Relaxed point defects in CaSb4Te7 (P-3m1)

Each is one defect in a periodic cell, named by the atoms that it adds and removes. Nearby atoms may have rearranged, and its site needn't be the most stable one. Unless it was free, the lattice is the bulk crystal's, which may come from another functional.

Sb in place of one Ca atom (Ca15Sb65Te112, charge +1), relaxed in r2SCAN+rVV10:
192
Lattice="17.2685 0 0 8.6343 14.955 0 0 0 24.4342" pbc="T T T"
Ca 4.324 0.001 -0.002
Ca 8.634 0 -0.002
Ca 12.941 -0.001 -0.002
Ca 2.159 3.741 -0.001
Ca 15.101 3.746 0
Ca 12.95 7.477 -0.002
Ca 17.269 7.477 0
Ca 6.473 11.209 -0.002
Ca 15.111 11.215 -0.001
Ca 19.427 11.215 -0.001
Te 2.122 1.224 1.868
Te 6.471 1.243 1.913
Te 10.786 1.243 1.914
Te 15.132 1.226 1.867
Te 4.311 4.981 1.912
Te 8.628 4.981 1.91
Te 12.941 4.983 1.917
Te 17.261 4.98 1.914
Te 6.47 8.719 1.914
Te 10.786 8.716 1.916
Te 15.104 8.719 1.917
Te 19.421 8.719 1.916
Te 8.631 12.49 1.867
Te 12.945 12.458 1.912
Te 17.263 12.459 1.915
Te 21.58 12.458 1.913
Sb 4.304 2.484 3.926
Sb 8.628 2.472 3.899
Sb 12.95 2.484 3.929
Sb 17.262 2.493 3.938
Sb 6.456 6.234 3.899
Sb 10.799 6.235 3.904
Sb 15.11 6.234 3.918
Sb 19.415 6.234 3.917
Sb 8.628 9.971 3.927
Sb 12.955 9.967 3.918
Sb 17.263 9.966 3.924
Sb 21.57 9.967 3.918
Sb 10.791 13.7 3.936
Sb 15.108 13.694 3.915
Sb 19.416 13.696 3.918
Sb 23.733 13.7 3.934
Te 6.457 3.724 5.559
Te 10.794 3.719 5.566
Te 15.105 3.728 5.584
Te 19.414 3.729 5.583
Te 8.619 7.486 5.566
Te 12.943 7.47 5.578
Te 17.26 7.47 5.583
Te 21.573 7.47 5.577
Te 10.784 11.212 5.583
Te 15.101 11.208 5.583
Te 19.417 11.208 5.583
Te 23.732 11.212 5.583
Te 12.94 14.944 5.581
Te 17.258 14.944 5.577
Te 21.579 14.942 5.583
Te 25.893 14.945 5.59
Te 2.162 1.25 8.576
Te 6.477 1.248 8.573
Te 10.799 1.247 8.573
Te 15.116 1.25 8.573
Te 4.318 4.989 8.573
Te 8.639 4.99 8.562
Te 12.96 4.99 8.569
Te 17.272 4.99 8.575
Te 6.478 8.732 8.575
Te 10.8 8.732 8.57
Te 15.115 8.729 8.577
Te 19.431 8.729 8.576
Te 8.639 12.469 8.573
Te 12.956 12.466 8.575
Te 17.273 12.467 8.576
Te 21.59 12.467 8.575
Sb 4.315 2.491 10.261
Sb 8.634 2.491 10.256
Sb 12.951 2.491 10.257
Sb 17.267 2.492 10.26
Sb 6.474 6.232 10.257
Sb 10.794 6.232 10.252
Sb 15.109 6.231 10.261
Sb 19.425 6.23 10.258
Sb 8.634 9.971 10.258
Sb 12.951 9.97 10.261
Sb 17.268 9.97 10.262
Sb 21.585 9.971 10.26
Sb 10.791 13.708 10.261
Sb 15.108 13.708 10.258
Sb 19.427 13.708 10.26
Sb 23.744 13.709 10.259
Te 0 0 12.22
Te 4.317 -0.001 12.22
Te 8.634 0 12.219
Te 12.95 0 12.219
Te 2.158 3.739 12.22
Te 6.476 3.738 12.214
Te 10.792 3.74 12.212
Te 15.109 3.738 12.219
Te 4.317 7.477 12.219
Te 8.635 7.476 12.212
Te 12.951 7.477 12.219
Te 17.267 7.479 12.223
Te 6.475 11.215 12.219
Te 10.792 11.216 12.22
Te 15.11 11.214 12.223
Te 19.426 11.216 12.222
Sb 2.158 1.245 14.179
Sb 6.475 1.247 14.178
Sb 10.794 1.247 14.178
Sb 15.11 1.246 14.177
Sb 4.317 4.983 14.176
Sb 8.634 4.984 14.174
Sb 12.951 4.984 14.176
Sb 17.268 4.984 14.179
Sb 6.477 8.724 14.178
Sb 10.792 8.723 14.176
Sb 15.108 8.722 14.183
Sb 19.428 8.722 14.178
Sb 8.635 12.463 14.178
Sb 12.95 12.463 14.18
Sb 17.268 12.464 14.179
Sb 21.587 12.463 14.176
Te 4.311 2.487 15.863
Te 8.629 2.488 15.861
Te 12.945 2.488 15.862
Te 17.262 2.486 15.864
Te 6.47 6.225 15.86
Te 10.786 6.225 15.859
Te 15.102 6.223 15.866
Te 19.423 6.222 15.862
Te 8.629 9.964 15.862
Te 12.943 9.964 15.866
Te 17.262 9.964 15.873
Te 21.583 9.965 15.863
Te 10.786 13.703 15.865
Te 15.102 13.707 15.863
Te 19.423 13.707 15.863
Te 23.739 13.704 15.861
Te 0.006 0.006 18.838
Te 4.32 0.012 18.846
Te 12.96 0.009 18.847
Te 2.168 3.739 18.846
Te 6.484 3.745 18.847
Te 10.8 3.746 18.847
Te 15.115 3.74 18.846
Te 8.643 7.481 18.844
Te 6.486 11.223 18.846
Te 10.795 11.223 18.844
Te 8.642 0.009 18.852
Te 4.327 7.482 18.852
Te 12.959 7.482 18.853
Te 17.281 7.466 18.865
Te 15.106 11.234 18.865
Te 19.443 11.229 18.872
Sb 2.164 1.25 20.495
Sb 6.484 1.257 20.512
Sb 10.792 1.259 20.512
Sb 15.108 1.25 20.493
Sb 4.33 4.986 20.512
Sb 8.638 4.987 20.505
Sb 12.946 4.985 20.514
Sb 17.272 4.982 20.501
Sb 6.487 8.716 20.511
Sb 10.79 8.717 20.511
Sb 15.1 8.718 20.53
Sb 19.444 8.718 20.532
Sb 8.637 12.459 20.492
Sb 12.949 12.469 20.5
Sb 17.272 12.481 20.532
Sb 21.597 12.469 20.505
Te 4.32 2.494 22.516
Te 8.638 2.496 22.514
Te 12.956 2.494 22.518
Te 6.481 6.234 22.513
Te 10.797 6.234 22.514
Te 15.115 6.237 22.515
Te 19.431 6.234 22.517
Te 8.64 9.972 22.517
Te 12.959 9.971 22.514
Te 17.274 9.972 22.52
Te 21.59 9.972 22.515
Te 15.114 13.71 22.517
Te 19.43 13.71 22.516
Te 17.269 2.461 22.565
Te 10.766 13.726 22.563
Te 23.775 13.726 22.56
Sb 0 0 24.431
Ca 6.475 3.739 24.429
Ca 10.79 3.739 24.431
Ca 4.317 7.478 24.432
Ca 8.633 7.476 24.43
Ca 10.8 11.206 24.431

Ca in place of one Sb atom (Ca17Sb63Te112, charge -1), relaxed in r2SCAN+rVV10:
192
Lattice="17.2685 0 0 8.6343 14.955 0 0 0 24.4342" pbc="T T T"
Ca 17.266 0.002 0.009
Ca 2.156 3.733 0.009
Ca 6.473 3.726 0.004
Ca 10.793 3.727 0.002
Ca 15.114 3.735 0.01
Ca 8.634 7.475 -0.001
Ca 12.959 7.478 0.003
Ca 17.27 7.477 0
Ca 21.577 7.477 0.005
Ca 10.797 11.219 0.003
Ca 15.116 11.214 0.002
Ca 19.418 11.216 0.002
Ca 23.737 11.221 0.004
Ca 12.95 14.946 -0.001
Ca 17.264 14.941 0.002
Ca 21.58 14.952 -0.002
Te 2.189 1.221 1.886
Te 6.475 1.228 1.898
Te 10.776 1.23 1.896
Te 15.069 1.221 1.887
Te 4.314 4.979 1.912
Te 8.628 4.979 1.905
Te 12.944 4.977 1.91
Te 17.268 5.017 1.885
Te 6.473 8.719 1.906
Te 10.788 8.716 1.904
Te 15.112 8.727 1.895
Te 19.418 8.728 1.898
Te 12.959 12.45 1.896
Te 8.629 12.457 1.911
Te 17.262 12.453 1.918
Te 21.566 12.455 1.896
Ca 17.264 2.486 3.735
Sb 8.626 2.475 3.902
Sb 6.468 6.227 3.922
Sb 10.791 6.226 3.919
Sb 17.266 9.945 3.902
Sb 8.634 9.97 3.921
Sb 12.961 9.965 3.901
Sb 21.572 9.973 3.901
Sb 15.09 13.707 3.903
Sb 19.437 13.712 3.903
Sb 4.293 2.523 3.964
Sb 12.958 2.522 3.961
Sb 15.087 6.185 3.964
Sb 19.448 6.194 3.963
Sb 10.751 13.701 3.964
Sb 23.781 13.705 3.964
Te 12.951 -0.001 5.587
Te 6.486 3.734 5.585
Te 10.766 3.736 5.585
Te 2.211 3.769 5.597
Te 15.04 3.765 5.596
Te 8.628 7.472 5.581
Te 12.935 7.488 5.583
Te 17.262 7.458 5.584
Te 21.59 7.489 5.586
Te 6.461 11.193 5.58
Te 10.801 11.188 5.585
Te 15.103 11.204 5.569
Te 19.421 11.211 5.568
Te 8.63 14.88 5.598
Te 17.257 14.947 5.569
Te 12.936 14.953 5.588
Te 2.158 1.249 8.561
Te 15.118 1.25 8.562
Te 6.482 1.251 8.569
Te 10.795 1.251 8.569
Te 4.341 5 8.579
Te 8.638 4.988 8.577
Te 12.932 4.999 8.579
Te 17.271 4.982 8.561
Te 6.48 8.724 8.578
Te 10.796 8.725 8.58
Te 15.112 8.725 8.57
Te 19.435 8.725 8.57
Te 8.64 12.438 8.578
Te 12.955 12.461 8.568
Te 17.273 12.464 8.569
Te 21.591 12.462 8.569
Sb 4.313 2.494 10.249
Sb 17.267 2.491 10.247
Sb 15.104 6.226 10.249
Sb 19.426 6.226 10.25
Sb 10.787 13.705 10.249
Sb 23.747 13.705 10.25
Sb 8.633 2.493 10.258
Sb 12.95 2.494 10.25
Sb 6.471 6.228 10.265
Sb 10.792 6.227 10.268
Sb 8.632 9.971 10.268
Sb 12.949 9.968 10.258
Sb 17.267 9.966 10.254
Sb 21.585 9.968 10.257
Sb 15.106 13.708 10.254
Sb 19.427 13.709 10.254
Te 0 0 12.217
Te 4.316 0 12.217
Te 12.953 0 12.217
Te 2.158 3.738 12.218
Te 6.475 3.736 12.223
Te 10.792 3.734 12.224
Te 15.11 3.738 12.217
Te 8.634 7.477 12.242
Te 12.953 7.478 12.223
Te 17.268 7.476 12.217
Te 21.583 7.478 12.222
Te 10.794 11.217 12.223
Te 15.111 11.217 12.218
Te 19.426 11.217 12.218
Te 23.74 11.218 12.223
Te 17.269 14.953 12.218
Sb 2.161 1.248 14.177
Sb 6.478 1.249 14.178
Sb 10.795 1.247 14.179
Sb 15.111 1.248 14.178
Sb 4.322 4.989 14.179
Sb 8.637 4.99 14.177
Sb 12.951 4.987 14.178
Sb 17.27 4.987 14.177
Sb 6.481 8.725 14.177
Sb 10.794 8.725 14.178
Sb 15.111 8.724 14.178
Sb 19.43 8.726 14.178
Sb 8.635 12.462 14.178
Sb 12.952 12.464 14.178
Sb 17.27 12.464 14.179
Sb 21.588 12.465 14.179
Te 4.312 2.49 15.864
Te 8.63 2.487 15.865
Te 12.947 2.49 15.865
Te 17.264 2.49 15.864
Te 6.47 6.228 15.866
Te 10.792 6.229 15.866
Te 15.105 6.228 15.865
Te 19.422 6.229 15.864
Te 8.631 9.97 15.866
Te 12.949 9.969 15.865
Te 17.264 9.967 15.864
Te 21.579 9.969 15.863
Te 10.787 13.706 15.864
Te 15.106 13.705 15.864
Te 19.422 13.704 15.866
Te 23.739 13.706 15.865
Te 4.32 0.001 18.847
Te 8.641 0.001 18.845
Te 12.958 0.001 18.848
Te 17.274 7.476 18.849
Te 10.793 11.215 18.848
Te 15.113 11.216 18.847
Te 19.434 11.214 18.847
Te 0.005 -0.001 18.853
Te 2.165 3.739 18.853
Te 6.482 3.74 18.852
Te 10.8 3.741 18.852
Te 15.116 3.74 18.853
Te 4.325 7.475 18.854
Te 8.64 7.477 18.852
Te 12.956 7.477 18.851
Te 6.481 11.214 18.852
Sb 2.161 1.245 20.514
Sb 6.478 1.241 20.509
Sb 10.795 1.244 20.51
Sb 15.111 1.245 20.514
Sb 4.319 4.982 20.516
Sb 8.636 4.982 20.513
Sb 12.954 4.985 20.515
Sb 17.271 4.986 20.514
Sb 6.476 8.723 20.514
Sb 10.795 8.724 20.512
Sb 15.111 8.723 20.511
Sb 19.429 8.722 20.51
Sb 8.633 12.462 20.514
Sb 12.951 12.461 20.508
Sb 17.27 12.46 20.504
Sb 21.587 12.461 20.511
Te 4.322 2.492 22.51
Te 8.637 2.49 22.513
Te 12.956 2.496 22.508
Te 17.273 2.494 22.514
Te 6.477 6.23 22.521
Te 10.799 6.231 22.518
Te 15.113 6.232 22.51
Te 19.434 6.231 22.509
Te 8.637 9.975 22.519
Te 12.956 9.972 22.512
Te 17.273 9.972 22.502
Te 21.589 9.971 22.513
Te 10.792 13.708 22.507
Te 15.113 13.705 22.502
Te 19.427 13.709 22.503
Te 23.749 13.71 22.509
